Relaxed structures: K0.5Ag0.5NbO3/LaScO3 on PbTiO3(001)

Each layer is strained to the substrate's lattice, and an alloy is one ordered cell. In a superlattice, the layers' middles were held while the interfaces relaxed.

Bulk K0.5Ag0.5NbO3, strained in its (001) plane, started from a⁻a⁻c⁻ tilts (K0.5Ag0.5NbO3), relaxed in r2SCAN:
{"group": "P4_2/mcm", "cell": {"a": 5.564, "c": 7.997}, "sites": [["Ag", "2b", 0, 0, 0.25], ["K", "2d", 0.5, 0.5, 0.25], ["Nb", "4f", 0, 0.5, 0], ["O", "4e", 0, 0.5, 0.25], ["O", "4i", 0.2678, 0.2678, 0], ["O", "4j", 0.232, 0.232, 0.5]]}

A superlattice of the two layers (6 Ag, 5 K, 13 La, 11 Nb, 72 O and 13 Sc atoms), relaxed in r2SCAN:
120
Lattice="5.564 0 0 0 5.564 0 0 0 48.9571" pbc="T T T"
Sc 2.797 2.799 0.001
Nb 5.553 0.022 0.058
O 4.511 3.935 0.167
O 0.191 0.198 1.955
Ag 0.029 2.767 1.972
K 2.838 5.496 1.969
O 2.488 2.712 2.055
O 4.286 4.092 3.78
O 4.041 1.282 3.933
Nb 2.815 2.719 3.943
O 1.518 4.351 4.013
Nb 0.061 5.514 4.041
O 1.225 1.551 4.235
K 2.78 0.014 5.993
Ag 5.529 2.777 5.995
O 2.938 2.878 5.998
O 5.449 5.415 5.982
O 1.288 1.494 7.798
Nb 0 0 7.976
O 4.069 1.287 7.976
Nb 2.782 2.782 7.976
O 1.495 4.277 7.976
O 4.276 4.07 8.153
O 0.092 0.148 9.97
O 2.634 2.69 9.97
Ag 0.012 2.77 9.97
K 2.799 5.547 9.97
O 4.276 4.07 11.786
Nb 0 0 11.964
O 4.069 1.287 11.964
Nb 2.782 2.782 11.964
O 1.495 4.277 11.964
O 1.288 1.494 12.141
K 2.765 0.017 13.958
Ag 5.552 2.794 13.958
O 2.93 2.874 13.958
O 5.472 5.416 13.958
O 1.245 1.534 15.738
O 1.489 4.306 15.946
O 4.044 1.299 15.977
Nb 2.825 2.729 15.95
Nb 0.055 5.517 15.95
O 4.244 4.1 16.136
Ag 0.077 2.75 17.91
O 2.538 2.686 17.946
K 2.807 5.542 17.918
O 0.134 0.179 17.95
O 4.417 3.935 19.578
O 3.961 1.132 19.931
Nb 2.868 2.897 19.934
Nb 5.557 0.091 19.958
O 1.659 4.374 20.109
O 1.292 1.468 20.259
O 3.156 2.841 21.85
O 5.233 5.306 21.851
La 2.738 0.223 22.104
Ag 5.547 2.894 22.192
O 1.202 1.606 23.562
O 1.806 4.558 23.808
Sc 2.778 2.804 24.025
Sc 0.041 5.517 24.021
O 3.918 1.108 24.277
O 4.415 3.948 24.559
O 0.489 0.154 26.088
La 5.517 2.574 26.1
O 2.298 2.854 26.089
La 2.86 5.365 26.069
O 3.921 1.125 27.753
O 4.455 3.898 27.753
Sc 0.006 0.001 28.169
Sc 2.794 2.779 28.169
O 1.136 1.658 28.606
O 1.671 4.444 28.574
La 2.721 0.206 30.242
La 0.065 2.989 30.245
O 5.064 5.432 30.249
O 3.29 2.653 30.252
O 1.123 1.661 31.902
O 1.659 4.443 31.902
Sc 0 0 32.327
Sc 2.782 2.782 32.327
O 3.905 1.121 32.752
O 4.441 3.903 32.752
O 0.505 0.13 34.406
La 5.501 2.574 34.406
O 2.277 2.912 34.406
La 2.845 5.356 34.406
O 3.905 1.121 36.06
O 4.441 3.903 36.06
Sc 0 0 36.485
Sc 2.782 2.782 36.485
O 1.123 1.661 36.91
O 1.659 4.443 36.91
La 2.719 0.208 38.563
O 3.287 2.652 38.563
La 0.063 2.99 38.563
O 5.059 5.434 38.563
O 1.121 1.661 40.216
O 1.661 4.444 40.223
Sc 2.785 2.779 40.633
Sc 5.56 5.563 40.632
O 3.902 1.116 41.063
O 4.444 3.899 41.063
O 0.492 0.132 42.707
La 5.508 2.571 42.71
O 2.287 2.897 42.704
La 2.838 5.348 42.716
O 3.876 1.081 44.427
O 4.462 3.87 44.385
Sc 2.767 2.777 44.78
Sc 0.013 5.548 44.771
O 1.688 4.466 45.125
O 1.1 1.668 45.194
La 2.752 0.178 46.81
O 3.215 2.743 46.838
La 0.014 2.948 46.866
O 5.147 5.398 46.86
O 1.232 1.474 48.444
O 1.546 4.378 48.496
O 4.016 1.119 48.881
